Relaxed structures from a DFT study of cyclo[C(CH(CH3)2)CH2CH2CH(CH3)CH2CH2] adsorbed on Ru(10-15)

They can include metastable forms and reference structures, such as a clean host or a free molecule. Learned potentials proposed many of the starting structures, and made any amorphous part.

A slab (C10H19Ru100), relaxed in rev-vdW-DF2 with the first 50 atoms held:
129
Lattice="14.2115 0 0 -6.4626 11.9131 0 0 0 25" pbc="T T F"
Ru 7.378 0.919 6
Ru 6.086 3.301 6
Ru 4.793 5.684 6
Ru 3.501 8.067 6
Ru 2.208 10.449 6
Ru 0.273 0.148 6.134
Ru -1.02 2.53 6.134
Ru -2.312 4.913 6.134
Ru -3.605 7.296 6.134
Ru -4.897 9.678 6.134
Ru 4.793 1.058 6.803
Ru 3.501 3.441 6.803
Ru 2.208 5.824 6.803
Ru 0.916 8.206 6.803
Ru -0.377 10.589 6.803
Ru 11.899 0.287 6.937
Ru 10.607 2.67 6.937
Ru 9.314 5.053 6.937
Ru 8.022 7.435 6.937
Ru 6.729 9.818 6.937
Ru 2.208 1.198 7.607
Ru 0.916 3.581 7.607
Ru -0.377 5.963 7.607
Ru -1.669 8.346 7.607
Ru -2.962 10.729 7.607
Ru 9.314 0.427 7.741
Ru 8.022 2.81 7.741
Ru 6.729 5.192 7.741
Ru 5.437 7.575 7.741
Ru 4.144 9.957 7.741
Ru -0.377 1.338 8.411
Ru -1.669 3.72 8.411
Ru -2.962 6.103 8.411
Ru -4.254 8.485 8.411
Ru -5.547 10.868 8.411
Ru 6.729 0.567 8.544
Ru 5.437 2.949 8.544
Ru 4.144 5.332 8.544
Ru 2.852 7.714 8.544
Ru 1.559 10.097 8.544
Ru 11.25 1.477 9.214
Ru 9.957 3.86 9.214
Ru 8.665 6.242 9.214
Ru 7.372 8.625 9.214
Ru 6.08 11.008 9.214
Ru 4.144 0.706 9.348
Ru 2.852 3.089 9.348
Ru 1.559 5.471 9.348
Ru 0.267 7.854 9.348
Ru -1.026 10.237 9.348
Ru 8.665 1.623 10.01
Ru 7.381 4.005 10.01
Ru 6.091 6.388 10.012
Ru 4.796 8.77 10.011
Ru 3.5 11.144 10.01
Ru 1.573 0.85 10.122
Ru 0.277 3.233 10.119
Ru -1.014 5.618 10.122
Ru -2.306 7.998 10.113
Ru -3.599 10.383 10.113
Ru 6.079 1.757 10.799
Ru 4.786 4.14 10.798
Ru 3.493 6.523 10.798
Ru 2.201 8.906 10.799
Ru 0.907 11.287 10.8
Ru 13.163 0.988 10.94
Ru 11.881 3.347 10.941
Ru 10.582 5.747 10.936
Ru 9.292 8.125 10.936
Ru 8.003 10.503 10.936
Ru 2.188 4.272 11.648
Ru 10.57 1.108 11.709
Ru 3.478 1.885 11.652
Ru 9.295 3.504 11.729
Ru 7.999 5.881 11.745
Ru 0.891 6.654 11.653
Ru 6.707 8.263 11.745
Ru -0.403 9.036 11.654
Ru 5.421 10.645 11.728
Ru -1.693 11.415 11.653
Ru 0.897 2.009 12.331
Ru -0.417 4.426 12.332
Ru -1.719 6.787 12.326
Ru -2.999 9.169 12.328
Ru -4.297 11.542 12.326
Ru 7.967 1.241 12.476
Ru 6.679 3.622 12.473
Ru 5.388 6.009 12.472
Ru 4.092 8.393 12.473
Ru 2.796 10.77 12.476
Ru 11.282 4.622 13.088
Ru 10.001 6.974 13.089
Ru 8.713 9.347 13.089
Ru 7.441 11.704 13.088
Ru 5.48 1.437 13.237
Ru 12.54 2.176 13.161
Ru 4.199 3.821 13.237
Ru 2.908 6.2 13.237
Ru 1.609 8.575 13.236
Ru 0.319 10.965 13.24
H 11.19 1.449 14.052
H 1.417 2.363 14.437
H 0.154 4.676 14.432
C 11.593 1.658 15.241
H -0.015 0.6 15.35
C 12.911 2.379 15.266
H 10.239 3.404 15.28
H -2.107 4.422 15.338
H 5.871 11.49 15.255
H 9.451 1.846 15.549
C 1.23 2.339 15.545
C 0.029 4.534 15.539
H 4.135 11.664 15.533
H 2.154 4.271 15.605
C 11.575 0.212 15.743
C -0.089 1.618 15.794
C 10.368 2.419 15.757
C -1.29 3.812 15.788
H -0.008 5.559 15.947
H 2.072 1.757 15.956
C 1.26 3.783 16.05
H 11.752 0.189 16.831
H 10.451 2.569 16.847
H -0.217 1.442 16.885
H -1.511 3.805 16.877
C 1.4 3.864 17.574
H 2.314 3.35 17.908
H 1.459 4.912 17.904
H 0.547 3.399 18.092

A slab (C10H19Ru100), relaxed in rev-vdW-DF2 with the first 50 atoms held:
129
Lattice="14.2115 0 0 -6.4626 11.9131 0 0 0 25" pbc="T T F"
Ru 7.378 0.919 6
Ru 6.086 3.301 6
Ru 4.793 5.684 6
Ru 3.501 8.067 6
Ru 2.208 10.449 6
Ru 0.273 0.148 6.134
Ru -1.02 2.53 6.134
Ru -2.312 4.913 6.134
Ru -3.605 7.296 6.134
Ru -4.897 9.678 6.134
Ru 4.793 1.058 6.803
Ru 3.501 3.441 6.803
Ru 2.208 5.824 6.803
Ru 0.916 8.206 6.803
Ru -0.377 10.589 6.803
Ru 11.899 0.287 6.937
Ru 10.607 2.67 6.937
Ru 9.314 5.053 6.937
Ru 8.022 7.435 6.937
Ru 6.729 9.818 6.937
Ru 2.208 1.198 7.607
Ru 0.916 3.581 7.607
Ru -0.377 5.963 7.607
Ru -1.669 8.346 7.607
Ru -2.962 10.729 7.607
Ru 9.314 0.427 7.741
Ru 8.022 2.81 7.741
Ru 6.729 5.192 7.741
Ru 5.437 7.575 7.741
Ru 4.144 9.957 7.741
Ru -0.377 1.338 8.411
Ru -1.669 3.72 8.411
Ru -2.962 6.103 8.411
Ru -4.254 8.485 8.411
Ru -5.547 10.868 8.411
Ru 6.729 0.567 8.544
Ru 5.437 2.949 8.544
Ru 4.144 5.332 8.544
Ru 2.852 7.714 8.544
Ru 1.559 10.097 8.544
Ru 11.25 1.477 9.214
Ru 9.957 3.86 9.214
Ru 8.665 6.242 9.214
Ru 7.372 8.625 9.214
Ru 6.08 11.008 9.214
Ru 4.144 0.706 9.348
Ru 2.852 3.089 9.348
Ru 1.559 5.471 9.348
Ru 0.267 7.854 9.348
Ru -1.026 10.237 9.348
Ru 8.673 1.619 10.014
Ru 7.375 3.999 10.012
Ru 6.08 6.388 10.011
Ru 4.797 8.77 10.011
Ru 3.504 11.153 10.013
Ru 1.571 0.85 10.113
Ru 0.278 3.238 10.115
Ru -1.021 5.616 10.119
Ru -2.309 7.994 10.121
Ru -3.599 10.382 10.119
Ru 6.079 1.758 10.8
Ru 4.786 4.14 10.8
Ru 3.495 6.523 10.798
Ru 2.199 8.904 10.798
Ru 0.91 11.29 10.797
Ru 13.169 0.977 10.936
Ru 11.884 3.357 10.941
Ru 9.297 8.114 10.939
Ru 7.998 10.516 10.938
Ru 10.585 5.753 10.953
Ru 2.189 4.267 11.648
Ru 10.585 1.115 11.74
Ru 3.476 1.889 11.654
Ru 9.295 3.495 11.71
Ru 7.991 5.877 11.7
Ru 0.886 6.648 11.653
Ru 6.709 8.27 11.731
Ru -0.402 9.034 11.651
Ru 5.415 10.645 11.747
Ru -1.695 11.421 11.651
Ru 0.878 2.027 12.327
Ru -0.416 4.394 12.327
Ru -1.692 6.794 12.329
Ru -2.992 9.182 12.328
Ru -4.296 11.551 12.323
Ru 7.967 1.242 12.476
Ru 6.673 3.621 12.479
Ru 5.379 6.006 12.477
Ru 4.092 8.389 12.473
Ru 2.799 10.772 12.474
Ru 12.608 2.175 13.086
Ru 11.335 4.58 13.137
Ru 8.707 9.39 13.088
Ru 7.414 11.746 13.09
Ru 5.487 1.429 13.238
Ru 4.196 3.819 13.241
Ru 2.895 6.2 13.235
Ru 9.969 6.979 13.176
Ru 1.605 8.579 13.236
Ru 0.317 10.963 13.236
H 8.515 6.225 13.979
H 9.799 4.06 14.279
H -2.41 9.329 14.763
H -2.095 4.843 14.906
H -4.984 9.2 15.086
C 8.833 6.483 15.153
C 10.116 7.229 15.304
C 9.981 4.239 15.406
H 7.942 7.089 15.383
H 7.849 4.58 15.501
H 10.793 2.238 15.672
H 9.018 2.309 15.691
C 11.308 4.969 15.71
C -2.943 9.48 15.722
C 8.778 5.099 15.794
C -4.242 8.682 15.777
H -3.136 10.557 15.83
H -2.032 6.936 15.888
C 9.931 2.838 16.006
C -3.013 6.461 16.048
H -2.399 4.445 16.542
H -2.257 9.173 16.529
H 8.757 5.221 16.894
H 9.949 2.892 17.107
H -3.215 6.542 17.137
H 8.351 8.288 17.215
C 9.323 8.8 17.168
H -5.053 9.858 17.421
H -4.233 8.37 17.941

A slab (C10H19Ru100), relaxed in rev-vdW-DF2 with the first 50 atoms held:
129
Lattice="14.2115 0 0 -6.4626 11.9131 0 0 0 25" pbc="T T F"
Ru 7.378 0.919 6
Ru 6.086 3.301 6
Ru 4.793 5.684 6
Ru 3.501 8.067 6
Ru 2.208 10.449 6
Ru 0.273 0.148 6.134
Ru -1.02 2.53 6.134
Ru -2.312 4.913 6.134
Ru -3.605 7.296 6.134
Ru -4.897 9.678 6.134
Ru 4.793 1.058 6.803
Ru 3.501 3.441 6.803
Ru 2.208 5.824 6.803
Ru 0.916 8.206 6.803
Ru -0.377 10.589 6.803
Ru 11.899 0.287 6.937
Ru 10.607 2.67 6.937
Ru 9.314 5.053 6.937
Ru 8.022 7.435 6.937
Ru 6.729 9.818 6.937
Ru 2.208 1.198 7.607
Ru 0.916 3.581 7.607
Ru -0.377 5.963 7.607
Ru -1.669 8.346 7.607
Ru -2.962 10.729 7.607
Ru 9.314 0.427 7.741
Ru 8.022 2.81 7.741
Ru 6.729 5.192 7.741
Ru 5.437 7.575 7.741
Ru 4.144 9.957 7.741
Ru -0.377 1.338 8.411
Ru -1.669 3.72 8.411
Ru -2.962 6.103 8.411
Ru -4.254 8.485 8.411
Ru -5.547 10.868 8.411
Ru 6.729 0.567 8.544
Ru 5.437 2.949 8.544
Ru 4.144 5.332 8.544
Ru 2.852 7.714 8.544
Ru 1.559 10.097 8.544
Ru 11.25 1.477 9.214
Ru 9.957 3.86 9.214
Ru 8.665 6.242 9.214
Ru 7.372 8.625 9.214
Ru 6.08 11.008 9.214
Ru 4.144 0.706 9.348
Ru 2.852 3.089 9.348
Ru 1.559 5.471 9.348
Ru 0.267 7.854 9.348
Ru -1.026 10.237 9.348
Ru 8.675 1.621 10.01
Ru 7.382 4.003 10.018
Ru 6.09 6.39 10.024
Ru 4.794 8.77 10.014
Ru 3.503 11.154 10.011
Ru 1.567 0.847 10.113
Ru 0.272 3.234 10.112
Ru -1.016 5.616 10.115
Ru -2.308 7.999 10.113
Ru -3.601 10.38 10.115
Ru 6.075 1.76 10.796
Ru 4.771 4.135 10.803
Ru 3.501 6.525 10.792
Ru 2.197 8.904 10.798
Ru 0.906 11.287 10.798
Ru 13.17 0.977 10.933
Ru 11.877 3.36 10.935
Ru 10.587 5.744 10.937
Ru 9.294 8.124 10.937
Ru 8.002 10.508 10.934
Ru 3.466 1.882 11.625
Ru 2.177 4.256 11.626
Ru 10.585 1.117 11.742
Ru 9.293 3.496 11.745
Ru 8.006 5.881 11.723
Ru 0.89 6.651 11.653
Ru 6.708 8.274 11.739
Ru -0.402 9.03 11.656
Ru 5.412 10.644 11.744
Ru -1.699 11.416 11.652
Ru 0.865 2.016 12.325
Ru -0.422 4.4 12.335
Ru -1.708 6.787 12.332
Ru -3.002 9.169 12.333
Ru -4.301 11.546 12.336
Ru 7.97 1.239 12.471
Ru 6.685 3.613 12.476
Ru 5.402 6.022 12.474
Ru 4.088 8.4 12.471
Ru 2.799 10.772 12.473
Ru 12.588 2.202 13.085
Ru 11.296 4.585 13.084
Ru 10.005 6.962 13.09
Ru 8.706 9.359 13.083
Ru 7.415 11.734 13.085
Ru 5.5 1.401 13.229
Ru 2.86 6.208 13.235
Ru 1.602 8.589 13.236
Ru 0.312 10.962 13.233
Ru 4.15 3.807 13.317
H 2.871 2.917 14.28
H 6.236 6.222 14.427
H 7.286 4.172 14.658
H 3.545 6.233 15.124
H 8.587 6.607 15.145
C 3.164 3.206 15.417
C 4.346 4.158 15.428
H 1.572 4.729 15.406
H 4.247 1.286 15.543
C 6.528 6.019 15.505
H 1.01 3.069 15.647
C 6.86 4.529 15.63
H 7.507 7.967 15.575
H 5.868 2.618 15.721
H 2.507 1.182 15.846
C 7.728 6.907 15.785
C 1.821 3.772 15.891
C 4.064 5.584 15.906
C 3.395 1.811 16.009
C 5.659 3.659 16.018
C 5.308 6.367 16.349
H 5.101 7.448 16.302
H 7.674 4.382 16.361
H 3.324 5.582 16.726
H 8.055 6.815 16.834
H 1.833 3.921 16.984
H 3.587 1.879 17.092
H 5.565 3.643 17.126
H 5.529 6.135 17.407

A slab (C10H19Ru100), relaxed in rev-vdW-DF2 with the first 50 atoms held:
129
Lattice="14.2115 0 0 -6.4626 11.9131 0 0 0 25" pbc="T T F"
Ru 7.378 0.919 6
Ru 6.086 3.301 6
Ru 4.793 5.684 6
Ru 3.501 8.067 6
Ru 2.208 10.449 6
Ru 0.273 0.148 6.134
Ru -1.02 2.53 6.134
Ru -2.312 4.913 6.134
Ru -3.605 7.296 6.134
Ru -4.897 9.678 6.134
Ru 4.793 1.058 6.803
Ru 3.501 3.441 6.803
Ru 2.208 5.824 6.803
Ru 0.916 8.206 6.803
Ru -0.377 10.589 6.803
Ru 11.899 0.287 6.937
Ru 10.607 2.67 6.937
Ru 9.314 5.053 6.937
Ru 8.022 7.435 6.937
Ru 6.729 9.818 6.937
Ru 2.208 1.198 7.607
Ru 0.916 3.581 7.607
Ru -0.377 5.963 7.607
Ru -1.669 8.346 7.607
Ru -2.962 10.729 7.607
Ru 9.314 0.427 7.741
Ru 8.022 2.81 7.741
Ru 6.729 5.192 7.741
Ru 5.437 7.575 7.741
Ru 4.144 9.957 7.741
Ru -0.377 1.338 8.411
Ru -1.669 3.72 8.411
Ru -2.962 6.103 8.411
Ru -4.254 8.485 8.411
Ru -5.547 10.868 8.411
Ru 6.729 0.567 8.544
Ru 5.437 2.949 8.544
Ru 4.144 5.332 8.544
Ru 2.852 7.714 8.544
Ru 1.559 10.097 8.544
Ru 11.25 1.477 9.214
Ru 9.957 3.86 9.214
Ru 8.665 6.242 9.214
Ru 7.372 8.625 9.214
Ru 6.08 11.008 9.214
Ru 4.144 0.706 9.348
Ru 2.852 3.089 9.348
Ru 1.559 5.471 9.348
Ru 0.267 7.854 9.348
Ru -1.026 10.237 9.348
Ru 8.667 1.619 10.013
Ru 7.375 4.004 10.012
Ru 6.087 6.387 10.01
Ru 4.796 8.77 10.012
Ru 3.502 11.148 10.013
Ru 1.572 0.857 10.114
Ru 0.271 3.234 10.119
Ru -1.021 5.612 10.125
Ru -2.308 7.995 10.119
Ru -3.596 10.379 10.112
Ru 6.08 1.758 10.8
Ru 4.788 4.141 10.798
Ru 3.493 6.522 10.798
Ru 2.202 8.906 10.797
Ru 0.909 11.288 10.799
Ru 13.178 0.974 10.936
Ru 9.292 8.139 10.926
Ru 7.999 10.506 10.934
Ru 11.876 3.367 10.96
Ru 10.599 5.732 10.952
Ru 3.483 1.885 11.646
Ru 10.585 1.111 11.704
Ru 9.287 3.498 11.704
Ru 2.179 4.266 11.652
Ru 7.997 5.886 11.729
Ru 0.887 6.65 11.651
Ru 6.708 8.259 11.742
Ru -0.404 9.036 11.652
Ru 5.414 10.645 11.739
Ru -1.694 11.419 11.652
Ru 0.885 2.01 12.323
Ru -0.406 4.412 12.334
Ru -1.692 6.796 12.333
Ru -3.001 9.173 12.319
Ru -4.291 11.558 12.323
Ru 7.964 1.238 12.479
Ru 6.674 3.625 12.477
Ru 5.385 6.005 12.474
Ru 4.09 8.389 12.474
Ru 2.795 10.769 12.477
Ru 12.631 2.189 13.14
Ru 9.991 7.001 13.095
Ru 8.703 9.379 13.077
Ru 7.446 11.698 13.08
Ru 5.488 1.436 13.24
Ru 4.189 3.818 13.235
Ru 11.28 4.593 13.207
Ru 2.895 6.196 13.236
Ru 1.607 8.577 13.236
Ru 0.317 10.96 13.238
H 9.838 3.758 14.014
H 11.122 1.519 14.14
H -0.7 2.287 14.81
H -3.589 7.647 14.821
H -1.221 7.022 15.121
C 10.179 3.916 15.181
C 11.349 1.662 15.282
H 9.285 6.405 15.266
H 9.219 1.986 15.412
C 11.458 4.676 15.362
H 5.719 11.568 15.441
H 9.29 4.477 15.507
H 3.945 11.622 15.475
C 12.67 2.386 15.606
C 10.199 6.931 15.604
C 10.148 2.491 15.729
C 11.316 0.233 15.812
H -0.669 4.332 15.847
C -1.646 3.855 16.016
C -2.889 6.022 16.101
C -1.584 6.827 16.147
H 13.185 1.82 16.404
H 9.871 7.641 16.379
H -1.749 7.799 16.636
H -0.786 6.31 16.695
H 10.136 2.542 16.835
H 11.342 0.234 16.914
H -1.813 3.888 17.116
H 11.066 5.749 17.15
